Relaxed structures: P4/nmm BiOBr(001) on P-3m1 Sm2O2S(01-11)

4 cells of BiOBr(001) on 2 of Sm2O2S(01-11), with [100] along [2-1-10]; the film is strained by −0.9% and −4.2% in the plane and +4.0% along its normal. The learned potential PET-MAD placed the film on the substrate, for up to three pairs of terminations. DFT then relaxed up to 6 Å on each side of the interface, with the rest of the substrate held and the rest of the film rigid, and the same atoms of each slab alone.

The interface (24 Bi, 24 Br, 48 O, 12 S and 24 Sm atoms), relaxed in r2SCAN+rVV10:
132
Lattice="3.8919 0 0 0 15.0358 0 0 0 56" pbc="T T F"
O 0 3.267 7.508
O 1.946 10.785 7.508
Sm 1.944 2.297 8.049
S 1.947 7.441 8.049
Sm 3.89 9.815 8.049
S 0.002 14.959 8.049
Sm 3.891 5.283 8.44
Sm 1.945 12.801 8.44
O 1.946 4.319 9.115
O 0 11.837 9.115
O 1.948 1.729 10.206
O 0.002 9.246 10.206
Sm 0 0.71 10.856
Sm 1.946 8.228 10.856
S 3.89 6.01 11.087
S 1.944 13.528 11.087
Sm 1.947 3.784 11.255
Sm 0.002 11.302 11.255
O 0.002 2.792 11.91
O 1.948 10.31 11.91
O 0 0.251 13.06
O 1.946 7.769 13.06
Sm 0 6.726 13.794
Sm 1.946 14.244 13.794
S 1.946 4.533 13.951
S 0 12.051 13.951
Sm 0 2.341 14.108
Sm 1.946 9.858 14.108
O 1.946 1.298 14.842
O 0 8.816 14.842
O 0 6.258 16.073
O 1.946 13.775 16.073
Sm 1.946 5.215 16.807
Sm 0 12.733 16.807
S 0 3.022 16.964
S 1.946 10.54 16.964
Sm 1.946 0.83 17.121
Sm 0 8.347 17.121
O 1.946 7.305 17.855
O 0 14.823 17.855
O 1.958 4.759 19.075
O 3.88 12.277 19.075
Sm 0.013 3.713 19.778
Sm 1.933 11.231 19.777
S 1.948 1.515 19.959
S 3.89 9.033 19.959
Sm 1.961 6.841 20.159
Sm 3.877 14.359 20.159
O 0.019 5.791 20.86
O 1.927 13.309 20.86
O 0.03 3.191 21.995
O 1.916 10.709 21.995
Sm 1.963 2.195 22.737
Sm 3.875 9.713 22.737
S 3.847 0.03 23.072
Sm 0.05 5.254 23.099
S 1.991 7.548 23.072
Sm 1.895 12.772 23.099
O 2.012 4.23 23.699
O 3.826 11.748 23.699
Br 0.976 2.179 26.075
Br 0.971 9.697 26.074
Br 0.877 5.963 26.16
Br 1.07 13.481 26.16
Bi 2.925 0.327 27.719
Bi 2.898 4.076 27.713
Bi 2.914 7.845 27.718
Bi 2.941 11.594 27.713
O 0.99 0.322 28.973
O 2.917 2.201 29.02
O 0.956 4.073 28.965
O 2.898 5.955 29.013
O 0.958 7.84 28.973
O 2.92 9.719 29.019
O 0.991 11.591 28.965
O 2.94 13.472 29.013
Bi 0.97 2.2 30.277
Bi 0.959 5.956 30.268
Bi 0.975 9.718 30.277
Bi 0.987 13.474 30.268
Br 2.919 0.318 31.878
Br 2.919 4.077 31.878
Br 2.919 7.836 31.878
Br 2.919 11.595 31.878
Br 0.973 2.196 34.558
Br 0.973 5.955 34.558
Br 0.973 9.714 34.558
Br 0.973 13.473 34.558
Bi 2.919 0.318 36.166
Bi 2.919 4.076 36.166
Bi 2.919 7.835 36.166
Bi 2.919 11.594 36.166
O 0.973 0.319 37.432
O 0.973 4.077 37.432
O 0.973 7.836 37.432
O 0.973 11.595 37.432
O 2.919 2.197 37.474
O 2.919 5.956 37.474
O 2.919 9.715 37.474
O 2.919 13.474 37.474
Bi 0.973 2.198 38.739
Bi 0.973 5.957 38.739
Bi 0.973 9.716 38.739
Bi 0.973 13.475 38.739
Br 2.919 0.318 40.349
Br 2.919 4.077 40.349
Br 2.919 7.836 40.349
Br 2.919 11.595 40.349
Br 0.973 2.196 43.028
Br 0.973 5.955 43.028
Br 0.973 9.714 43.028
Br 0.973 13.473 43.028
Bi 2.918 0.32 44.628
Bi 2.918 4.079 44.628
Bi 2.918 7.838 44.628
Bi 2.918 11.597 44.628
O 0.971 0.32 45.889
O 2.917 2.198 45.934
O 0.971 4.079 45.889
O 2.917 5.957 45.934
O 0.971 7.838 45.889
O 2.917 9.716 45.934
O 0.971 11.597 45.889
O 2.917 13.475 45.934
Bi 0.969 2.197 47.192
Bi 0.969 5.956 47.192
Bi 0.969 9.715 47.192
Bi 0.969 13.474 47.192
Br 2.916 0.32 48.829
Br 2.916 4.079 48.829
Br 2.916 7.838 48.829
Br 2.916 11.597 48.829

The strained slab of P4/nmm BiOBr(001) alone (24 Bi, 24 Br and 24 O atoms), relaxed in r2SCAN+rVV10:
72
Lattice="3.8919 0 0 0 15.0358 0 0 0 35.84" pbc="T T F"
Br 0.973 2.239 6.547
Br 0.973 5.998 6.547
Br 0.973 9.757 6.547
Br 0.973 13.516 6.547
Bi 2.919 0.36 8.179
Bi 2.919 4.119 8.179
Bi 2.919 7.878 8.179
Bi 2.919 11.637 8.179
O 0.973 0.359 9.434
O 0.974 4.118 9.434
O 0.973 7.877 9.434
O 0.974 11.636 9.434
O 2.919 2.239 9.481
O 2.919 5.998 9.481
O 2.92 9.757 9.481
O 2.919 13.516 9.481
Bi 0.973 2.239 10.735
Bi 0.973 5.998 10.736
Bi 0.973 9.757 10.736
Bi 0.973 13.516 10.736
Br 2.92 0.358 12.345
Br 2.92 4.117 12.345
Br 2.92 7.876 12.345
Br 2.92 11.635 12.345
Br 0.974 2.237 15.025
Br 0.974 5.996 15.025
Br 0.974 9.755 15.025
Br 0.974 13.514 15.025
Bi 2.92 0.358 16.633
Bi 2.92 4.117 16.633
Bi 2.92 7.876 16.633
Bi 2.92 11.635 16.633
O 0.974 0.359 17.899
O 2.92 2.237 17.94
O 0.974 4.118 17.899
O 2.92 5.996 17.94
O 0.974 7.877 17.899
O 2.92 9.755 17.94
O 0.974 11.636 17.899
O 2.92 13.514 17.94
Bi 0.974 2.238 19.206
Bi 0.974 5.997 19.206
Bi 0.974 9.756 19.206
Bi 0.974 13.515 19.206
Br 2.92 0.358 20.816
Br 2.92 4.117 20.816
Br 2.92 7.876 20.816
Br 2.92 11.635 20.816
Br 0.974 2.237 23.495
Br 0.974 5.996 23.495
Br 0.974 9.755 23.495
Br 0.974 13.514 23.495
Bi 2.919 0.36 25.095
Bi 2.919 4.119 25.095
Bi 2.919 7.878 25.095
Bi 2.919 11.637 25.095
O 0.972 0.36 26.356
O 2.918 2.239 26.401
O 0.972 4.119 26.356
O 2.918 5.997 26.401
O 0.972 7.878 26.356
O 2.918 9.756 26.401
O 0.972 11.637 26.356
O 2.918 13.515 26.401
Bi 0.97 2.238 27.659
Bi 0.97 5.997 27.659
Bi 0.97 9.756 27.659
Bi 0.97 13.515 27.659
Br 2.917 0.36 29.296
Br 2.917 4.119 29.296
Br 2.917 7.878 29.296
Br 2.917 11.637 29.296
